Relaxed surfaces of Y3Si3Ga (Cmcm)

Miller indices refer to the conventional cell with roughly a = 4.0 Å, b = 10.5 Å, c = 13.8 Å. A slab's termination, or an adsorbate's site, needn't be the most stable one. Unless it was free, the lattice is the bulk crystal's, which may come from another functional.

A (001) slab with Ga beyond the crystal's formula (3 Ga, 6 Si and 6 Y atoms), relaxed in r2SCAN:
15
Lattice="4.1146 0 0 2.0573 5.2424 0 0 0 28.8052" pbc="T T F"
Ga 2.057 5.153 8.019
Y 4.115 3.156 8.875
Si 2.057 1.013 8.974
Si 2.057 2.47 10.964
Y 4.115 0.186 11.081
Si 2.057 1.014 12.972
Y 4.115 3.198 13.037
Ga 0 0 14.403
Y 2.057 2.045 15.768
Si 4.115 4.228 15.833
Y 2.057 5.057 17.724
Si 4.115 2.773 17.841
Si 4.115 4.23 19.831
Y 2.057 2.086 19.93
Ga 4.115 0.089 20.786

A (001) slab with Si2 beyond the crystal's formula (4 Ga, 14 Si and 12 Y atoms), relaxed in r2SCAN:
30
Lattice="5.6317 0 0 2.6255 7.6604 0 0 0 28.8052" pbc="T T F"
Ga 4.106 3.812 7.968
Si 0.139 0.057 8.075
Y 2.986 1.115 8.835
Y 7.102 5.048 8.903
Si 5.851 2.298 8.993
Si 4.329 6.115 9.004
Si 1.547 2.804 10.946
Si 5.641 6.646 10.986
Y 0.156 0.072 11.088
Y 4.303 3.888 11.104
Y 2.973 1.171 13.038
Si 5.825 2.297 12.984
Y 7.11 4.995 13.019
Si 4.329 6.109 12.981
Ga 0 0 14.403
Ga 4.129 3.83 14.403
Si 3.928 1.552 15.824
Y 1.147 2.666 15.786
Si 2.432 5.363 15.822
Y 5.284 6.489 15.767
Y 3.954 3.772 17.702
Y 8.101 7.588 17.717
Si 2.616 1.015 17.819
Si 6.71 4.856 17.86
Si 3.929 1.546 19.802
Si 2.406 5.362 19.813
Y 1.155 2.612 19.903
Y 5.271 6.545 19.97
Si 8.118 7.603 20.731
Ga 4.151 3.848 20.838

A (001) slab (4 Ga, 12 Si and 12 Y atoms), relaxed in r2SCAN:
28
Lattice="5.6317 0 0 2.6255 7.6604 0 0 0 28.8052" pbc="T T F"
Ga 0.049 0.004 8.068
Y 3.006 1.081 8.916
Y 7.038 5.062 8.928
Si 5.89 2.299 8.986
Si 4.314 6.106 9.039
Si 1.605 2.811 10.919
Y 4.337 3.894 10.988
Si 5.675 6.66 10.991
Y 0.198 0.087 11.111
Y 3.009 1.182 13.04
Si 5.862 2.308 12.953
Y 7.128 5.002 13.035
Si 4.331 6.115 12.971
Ga 4.148 3.836 14.366
Ga 8.238 7.655 14.439
Y 1.119 2.648 15.765
Si 2.423 5.376 15.835
Y 5.257 6.489 15.77
Si 3.898 1.522 15.852
Y 3.931 3.743 17.695
Si 6.71 4.831 17.814
Y 8.049 7.596 17.817
Si 2.524 1.019 17.887
Si 3.871 1.531 19.819
Si 2.44 5.385 19.766
Y 1.123 2.749 19.889
Y 5.348 6.429 19.877
Ga 4.079 3.826 20.737

A (001) slab with Si8Y6 beyond the crystal's formula (2 Ga, 14 Si and 12 Y atoms), relaxed in r2SCAN:
28
Lattice="5.6317 0 0 2.6255 7.6604 0 0 0 28.8052" pbc="T T F"
Si 0.127 0.028 8.177
Y 3.02 1.034 8.899
Si 5.892 2.292 8.976
Y 7.044 5.1 8.971
Si 4.299 6.1 9.027
Si 1.579 2.792 10.923
Y 4.317 3.878 11.002
Si 5.614 6.65 11.022
Y 0.162 0.088 11.117
Y 2.995 1.179 13.04
Si 5.849 2.312 12.965
Y 7.113 4.991 13.022
Si 4.311 6.102 12.99
Ga 5.632 0.003 14.412
Ga 4.128 3.827 14.394
Si 3.911 1.519 15.84
Y 1.134 2.652 15.765
Si 2.443 5.388 15.815
Y 5.273 6.5 15.783
Y 3.967 3.742 17.688
Si 6.772 4.841 17.784
Y 8.069 7.612 17.803
Si 2.549 1.038 17.882
Si 3.869 1.538 19.829
Si 2.455 5.39 19.779
Y 5.341 6.39 19.835
Y 1.108 2.797 19.906
Si 4.002 3.802 20.628

A (001) slab with Si5Y3 beyond the crystal's formula (1 Ga, 8 Si and 6 Y atoms), relaxed in r2SCAN:
15
Lattice="4.1146 0 0 2.0573 5.2424 0 0 0 28.8052" pbc="T T F"
Si 4.115 0.2 8.05
Y 4.115 3.218 8.875
Si 2.057 1.011 9.048
Si 2.057 2.424 10.975
Y 4.115 0.164 11.115
Si 2.057 1.015 12.995
Y 4.115 3.187 13.02
Ga 0 0 14.403
Y 2.057 2.055 15.785
Si 4.115 4.227 15.811
Y 2.057 5.079 17.69
Si 4.115 2.819 17.83
Si 4.115 4.231 19.757
Y 2.057 2.024 19.93
Si 2.057 5.043 20.756

A (001) slab with Ga2Si2 beyond the crystal's formula (6 Ga, 14 Si and 12 Y atoms), relaxed in r2SCAN:
32
Lattice="5.6317 0 0 2.6255 7.6604 0 0 0 31.6593" pbc="T T F"
Si 6.282 2.479 8.447
Ga 5.634 0.099 9.249
Ga 4.248 3.796 9.272
Y 2.924 1.235 10.217
Y 7.124 4.931 10.214
Si 4.359 6.14 10.37
Si 5.703 2.239 10.716
Si 1.589 2.84 12.434
Si 5.686 6.649 12.356
Y 0.186 0.012 12.496
Y 4.273 3.952 12.495
Si 5.854 2.29 14.383
Si 4.35 6.136 14.392
Y 3.01 1.173 14.462
Y 7.121 5.015 14.472
Ga 0 0 15.83
Ga 4.129 3.83 15.83
Y 1.137 2.645 17.188
Y 5.247 6.487 17.197
Si 3.907 1.524 17.268
Si 2.403 5.371 17.277
Y 3.984 3.709 19.164
Si 6.668 4.82 19.225
Y 8.071 7.648 19.163
Si 2.571 1.011 19.304
Si 2.554 5.421 20.943
Si 3.898 1.52 21.29
Y 1.133 2.73 21.445
Y 5.333 6.425 21.443
Ga 4.009 3.865 22.388
Ga 2.623 7.561 22.411
Si 1.975 5.181 23.212

A (001) slab with Ga3 beyond the crystal's formula (5 Ga, 6 Si and 6 Y atoms), relaxed in r2SCAN:
17
Lattice="4.1146 0 0 2.0573 5.2424 0 0 0 31.511" pbc="T T F"
Ga 4.115 3.649 8.002
Ga 2.057 5.225 9.08
Y 2.057 2.098 10.117
Si 4.115 4.33 10.478
Si 4.115 2.8 12.337
Y 2.057 5.116 12.399
Si 4.115 4.239 14.318
Y 2.057 2.067 14.4
Ga 0 0 15.755
Y 4.115 3.176 17.111
Si 2.057 1.003 17.193
Y 4.115 0.126 19.112
Si 2.057 2.443 19.174
Si 2.057 0.913 21.033
Y 4.115 3.144 21.394
Ga 4.115 0.017 22.431
Ga 2.057 1.593 23.509
